Relaxed structures from a DFT study of CH2CHCHCHO adsorbed on Rh(211)

They can include metastable forms and reference structures, such as a clean host or a free molecule. Learned potentials proposed many of the starting structures, and made any amorphous part.

A slab (C4H5ORh72), relaxed in rev-vdW-DF2 with the first 36 atoms held:
82
Lattice="10.4379 0 0 -2.0876 10.227 0 0 0 25" pbc="T T F"
Rh 9.394 0.852 6
Rh 7.307 2.557 6
Rh 5.219 4.261 6
Rh 3.131 5.966 6
Rh 1.044 7.67 6
Rh -1.044 9.375 6
Rh 3.479 0 6.778
Rh 1.392 1.704 6.778
Rh -0.696 3.409 6.778
Rh 7.654 5.114 6.778
Rh 5.567 6.818 6.778
Rh 3.479 8.523 6.778
Rh 5.915 0.852 7.556
Rh 3.827 2.557 7.556
Rh 1.74 4.261 7.556
Rh -0.348 5.966 7.556
Rh 8.002 7.67 7.556
Rh 5.915 9.375 7.556
Rh 0 0 8.334
Rh 8.35 1.704 8.334
Rh 6.263 3.409 8.334
Rh 4.175 5.114 8.334
Rh 2.088 6.818 8.334
Rh 0 8.523 8.334
Rh 2.436 0.852 9.112
Rh 0.348 2.557 9.112
Rh 8.698 4.261 9.112
Rh 6.611 5.966 9.112
Rh 4.523 7.67 9.112
Rh 2.436 9.375 9.112
Rh 6.959 0 9.89
Rh 4.871 1.704 9.89
Rh 2.783 3.409 9.89
Rh 0.696 5.114 9.89
Rh -1.392 6.818 9.89
Rh 6.959 8.523 9.89
Rh 9.382 0.838 10.647
Rh 7.291 2.546 10.655
Rh 5.202 4.248 10.66
Rh 3.118 5.952 10.656
Rh 1.033 7.656 10.654
Rh -1.055 9.354 10.655
Rh 1.376 1.675 11.405
Rh 9.73 3.396 11.391
Rh 7.631 5.099 11.401
Rh 5.547 6.801 11.399
Rh 3.461 8.508 11.402
Rh 1.378 10.206 11.4
Rh 5.921 0.852 12.2
Rh 3.848 2.54 12.213
Rh 1.753 4.255 12.183
Rh -0.356 5.974 12.179
Rh 7.986 7.689 12.212
Rh 5.909 9.38 12.19
Rh 8.367 1.728 13.006
Rh 6.268 3.411 13.036
Rh 4.179 5.109 13.043
Rh 2.092 6.822 13.044
Rh -0.007 8.522 13.038
Rh 8.343 10.223 13.023
Rh 2.417 0.842 13.698
Rh 0.338 2.554 13.691
Rh 8.697 4.254 13.692
Rh 6.609 5.968 13.701
Rh 4.507 7.65 13.688
Rh 2.405 9.36 13.692
Rh 2.726 3.374 14.418
Rh 0.662 5.075 14.411
Rh 9.031 6.761 14.422
Rh 4.866 10.225 14.428
Rh 4.825 1.676 14.498
Rh 6.918 8.485 14.495
H 8.75 0.952 16.24
C 8.187 0.003 16.31
H 6.776 2.238 16.429
O 6.809 9.124 16.412
C 6.769 0.075 16.54
C 6.116 1.363 16.459
C 4.723 1.589 16.631
H 4.083 0.756 16.938
H 4.144 9.427 16.919
H 4.405 2.574 16.985

A slab (C4H5ORh72), relaxed in rev-vdW-DF2 with the first 36 atoms held:
82
Lattice="10.4379 0 0 -2.0876 10.227 0 0 0 25" pbc="T T F"
Rh 9.394 0.852 6
Rh 7.307 2.557 6
Rh 5.219 4.261 6
Rh 3.131 5.966 6
Rh 1.044 7.67 6
Rh -1.044 9.375 6
Rh 3.479 0 6.778
Rh 1.392 1.704 6.778
Rh -0.696 3.409 6.778
Rh 7.654 5.114 6.778
Rh 5.567 6.818 6.778
Rh 3.479 8.523 6.778
Rh 5.915 0.852 7.556
Rh 3.827 2.557 7.556
Rh 1.74 4.261 7.556
Rh -0.348 5.966 7.556
Rh 8.002 7.67 7.556
Rh 5.915 9.375 7.556
Rh 0 0 8.334
Rh 8.35 1.704 8.334
Rh 6.263 3.409 8.334
Rh 4.175 5.114 8.334
Rh 2.088 6.818 8.334
Rh 0 8.523 8.334
Rh 2.436 0.852 9.112
Rh 0.348 2.557 9.112
Rh 8.698 4.261 9.112
Rh 6.611 5.966 9.112
Rh 4.523 7.67 9.112
Rh 2.436 9.375 9.112
Rh 6.959 0 9.89
Rh 4.871 1.704 9.89
Rh 2.783 3.409 9.89
Rh 0.696 5.114 9.89
Rh -1.392 6.818 9.89
Rh 6.959 8.523 9.89
Rh 9.384 0.836 10.655
Rh 7.293 2.543 10.652
Rh 5.2 4.247 10.655
Rh 3.119 5.951 10.654
Rh 1.032 7.656 10.653
Rh -1.055 9.357 10.653
Rh 1.381 1.681 11.399
Rh 9.726 3.393 11.395
Rh 7.629 5.096 11.402
Rh 5.547 6.801 11.398
Rh 3.463 8.5 11.399
Rh 1.378 10.204 11.396
Rh 5.922 0.85 12.201
Rh 3.85 2.547 12.213
Rh 1.746 4.256 12.177
Rh -0.357 5.973 12.178
Rh 7.984 7.69 12.206
Rh 5.909 9.382 12.199
Rh 0.007 0.007 13.027
Rh 8.36 1.717 13.015
Rh 6.263 3.412 13.024
Rh 4.176 5.112 13.042
Rh 2.081 6.818 13.041
Rh -0.008 8.526 13.035
Rh 2.44 0.857 13.698
Rh 0.34 2.552 13.69
Rh 8.695 4.258 13.694
Rh 6.606 5.961 13.703
Rh 4.504 7.637 13.686
Rh 2.397 9.347 13.683
Rh 2.729 3.39 14.421
Rh 0.661 5.073 14.412
Rh 9.025 6.767 14.415
Rh 4.833 10.182 14.444
Rh 4.843 1.684 14.489
Rh 6.957 8.499 14.489
H 8.175 10.054 16.314
C 7.544 0.455 16.397
H 8.131 1.379 16.369
O 5.429 1.647 16.43
C 7.515 9.187 16.424
C 6.111 0.524 16.49
C 6.112 9.4 16.531
H 3.48 9.848 16.825
H 5.496 8.578 16.912
H 7.949 8.339 16.962

A slab (C4H5ORh72), relaxed in rev-vdW-DF2 with the first 36 atoms held:
82
Lattice="10.4379 0 0 -2.0876 10.227 0 0 0 25" pbc="T T F"
Rh 9.394 0.852 6
Rh 7.307 2.557 6
Rh 5.219 4.261 6
Rh 3.131 5.966 6
Rh 1.044 7.67 6
Rh -1.044 9.375 6
Rh 3.479 0 6.778
Rh 1.392 1.704 6.778
Rh -0.696 3.409 6.778
Rh 7.654 5.114 6.778
Rh 5.567 6.818 6.778
Rh 3.479 8.523 6.778
Rh 5.915 0.852 7.556
Rh 3.827 2.557 7.556
Rh 1.74 4.261 7.556
Rh -0.348 5.966 7.556
Rh 8.002 7.67 7.556
Rh 5.915 9.375 7.556
Rh 0 0 8.334
Rh 8.35 1.704 8.334
Rh 6.263 3.409 8.334
Rh 4.175 5.114 8.334
Rh 2.088 6.818 8.334
Rh 0 8.523 8.334
Rh 2.436 0.852 9.112
Rh 0.348 2.557 9.112
Rh 8.698 4.261 9.112
Rh 6.611 5.966 9.112
Rh 4.523 7.67 9.112
Rh 2.436 9.375 9.112
Rh 6.959 0 9.89
Rh 4.871 1.704 9.89
Rh 2.783 3.409 9.89
Rh 0.696 5.114 9.89
Rh -1.392 6.818 9.89
Rh 6.959 8.523 9.89
Rh 5.212 4.243 10.65
Rh 3.125 5.948 10.648
Rh -1.059 9.364 10.65
Rh 9.379 0.84 10.651
Rh 7.299 2.545 10.656
Rh 1.033 7.658 10.653
Rh 1.373 1.686 11.395
Rh 9.72 3.387 11.4
Rh 7.639 5.089 11.399
Rh 5.554 6.792 11.391
Rh 3.46 8.502 11.404
Rh 1.381 10.197 11.418
Rh 5.895 0.83 12.19
Rh 3.825 2.555 12.173
Rh 1.729 4.274 12.193
Rh -0.347 5.97 12.192
Rh 8.011 7.659 12.193
Rh 5.916 9.372 12.175
Rh -0.001 0.008 13.028
Rh 8.346 1.699 13.04
Rh 6.26 3.401 13.041
Rh 4.188 5.109 13.034
Rh 2.096 6.805 12.995
Rh -0.021 8.527 13
Rh 2.418 0.858 13.689
Rh 0.344 2.555 13.7
Rh 8.69 4.241 13.696
Rh 6.599 5.952 13.696
Rh 4.539 7.661 13.678
Rh 2.414 9.34 13.786
Rh 4.837 1.682 14.418
Rh 2.761 3.367 14.41
Rh 6.92 8.499 14.408
Rh 4.849 10.194 14.416
Rh 0.682 5.104 14.466
Rh 8.986 6.806 14.483
O 1.734 8.469 15.604
H 3.097 6.932 15.774
C 2.031 7.245 15.814
H -0.496 8.61 16.206
C 1.093 6.236 16.251
C -1.044 7.68 16.37
C -0.324 6.455 16.493
H 1.564 5.415 16.81
H 8.467 7.766 16.945
H -0.822 5.636 17.019

A slab (C4H5ORh72), relaxed in rev-vdW-DF2 with the first 36 atoms held:
82
Lattice="10.4379 0 0 -2.0876 10.227 0 0 0 25" pbc="T T F"
Rh 9.394 0.852 6
Rh 7.307 2.557 6
Rh 5.219 4.261 6
Rh 3.131 5.966 6
Rh 1.044 7.67 6
Rh -1.044 9.375 6
Rh 3.479 0 6.778
Rh 1.392 1.704 6.778
Rh -0.696 3.409 6.778
Rh 7.654 5.114 6.778
Rh 5.567 6.818 6.778
Rh 3.479 8.523 6.778
Rh 5.915 0.852 7.556
Rh 3.827 2.557 7.556
Rh 1.74 4.261 7.556
Rh -0.348 5.966 7.556
Rh 8.002 7.67 7.556
Rh 5.915 9.375 7.556
Rh 0 0 8.334
Rh 8.35 1.704 8.334
Rh 6.263 3.409 8.334
Rh 4.175 5.114 8.334
Rh 2.088 6.818 8.334
Rh 0 8.523 8.334
Rh 2.436 0.852 9.112
Rh 0.348 2.557 9.112
Rh 8.698 4.261 9.112
Rh 6.611 5.966 9.112
Rh 4.523 7.67 9.112
Rh 2.436 9.375 9.112
Rh 6.959 0 9.89
Rh 4.871 1.704 9.89
Rh 2.783 3.409 9.89
Rh 0.696 5.114 9.89
Rh -1.392 6.818 9.89
Rh 6.959 8.523 9.89
Rh 7.291 2.546 10.649
Rh -1.05 9.357 10.647
Rh 9.383 0.84 10.652
Rh 5.204 4.249 10.651
Rh 3.123 5.954 10.656
Rh 1.036 7.652 10.65
Rh 1.372 1.683 11.405
Rh 9.731 3.379 11.418
Rh 7.636 5.095 11.395
Rh 5.544 6.796 11.4
Rh 3.463 8.498 11.399
Rh 1.378 10.201 11.391
Rh 5.923 0.841 12.192
Rh 3.828 2.554 12.176
Rh 1.719 4.238 12.191
Rh -0.351 5.964 12.174
Rh 7.992 7.683 12.193
Rh 5.914 9.379 12.192
Rh 8.328 1.709 12.999
Rh 6.262 3.417 13.028
Rh 4.17 5.107 13.041
Rh 2.084 6.81 13.041
Rh 0.012 8.518 13.034
Rh -2.08 10.214 12.993
Rh 2.451 0.843 13.679
Rh 8.681 4.267 13.689
Rh 6.606 5.965 13.7
Rh 4.515 7.649 13.696
Rh 2.424 9.361 13.696
Rh 0.325 2.52 13.788
Rh 4.831 1.681 14.408
Rh 2.76 3.375 14.416
Rh 0.661 5.09 14.418
Rh 9.024 6.776 14.411
Rh 6.942 8.514 14.465
Rh 4.811 10.219 14.484
O 10.073 1.648 15.605
H 0.981 0.099 15.785
C -0.081 0.423 15.822
H 7.84 1.821 16.193
C 7.318 9.653 16.257
C 7.285 0.898 16.365
C 5.903 9.893 16.496
H 7.774 8.827 16.821
H 6.354 0.997 16.933
H 5.393 9.081 17.023

A slab (C4H5ORh72), relaxed in rev-vdW-DF2 with the first 36 atoms held:
82
Lattice="10.4379 0 0 -2.0876 10.227 0 0 0 25" pbc="T T F"
Rh 9.394 0.852 6
Rh 7.307 2.557 6
Rh 5.219 4.261 6
Rh 3.131 5.966 6
Rh 1.044 7.67 6
Rh -1.044 9.375 6
Rh 3.479 0 6.778
Rh 1.392 1.704 6.778
Rh -0.696 3.409 6.778
Rh 7.654 5.114 6.778
Rh 5.567 6.818 6.778
Rh 3.479 8.523 6.778
Rh 5.915 0.852 7.556
Rh 3.827 2.557 7.556
Rh 1.74 4.261 7.556
Rh -0.348 5.966 7.556
Rh 8.002 7.67 7.556
Rh 5.915 9.375 7.556
Rh 0 0 8.334
Rh 8.35 1.704 8.334
Rh 6.263 3.409 8.334
Rh 4.175 5.114 8.334
Rh 2.088 6.818 8.334
Rh 0 8.523 8.334
Rh 2.436 0.852 9.112
Rh 0.348 2.557 9.112
Rh 8.698 4.261 9.112
Rh 6.611 5.966 9.112
Rh 4.523 7.67 9.112
Rh 2.436 9.375 9.112
Rh 6.959 0 9.89
Rh 4.871 1.704 9.89
Rh 2.783 3.409 9.89
Rh 0.696 5.114 9.89
Rh -1.392 6.818 9.89
Rh 6.959 8.523 9.89
Rh 3.12 5.954 10.649
Rh 9.385 0.844 10.652
Rh 7.29 2.547 10.672
Rh 5.217 4.247 10.664
Rh 1.029 7.662 10.66
Rh -1.049 9.363 10.659
Rh 1.376 1.682 11.393
Rh 9.706 3.391 11.432
Rh 7.633 5.086 11.409
Rh 5.547 6.792 11.387
Rh 3.456 8.5 11.398
Rh 1.378 10.208 11.396
Rh 5.911 0.859 12.187
Rh 3.839 2.558 12.171
Rh 1.744 4.26 12.177
Rh -0.348 5.973 12.172
Rh 7.995 7.662 12.172
Rh 5.911 9.37 12.166
Rh 8.356 1.69 13.025
Rh 4.166 5.112 12.997
Rh 2.086 6.813 13.031
Rh 8.347 10.216 13.042
Rh -0.023 8.497 13.066
Rh 6.277 3.405 13.219
Rh 2.406 0.814 13.698
Rh 0.364 2.525 13.696
Rh 8.782 4.24 13.727
Rh 6.562 5.976 13.746
Rh 4.511 7.661 13.691
Rh 2.417 9.337 13.703
Rh 4.788 1.635 14.439
Rh 2.772 3.351 14.434
Rh 0.734 5.079 14.412
Rh 9.001 6.766 14.448
Rh 6.916 8.52 14.412
Rh 4.834 10.168 14.404
C 6.414 3.603 15.442
H 7.251 2.919 15.647
C 6.86 5.013 15.598
O 8.232 5.129 15.668
C 5.14 3.097 15.972
H 4.071 5.003 15.977
C 3.943 3.918 16.095
H 6.321 5.65 16.323
H 5.245 2.279 16.709
H 3.275 3.648 16.926
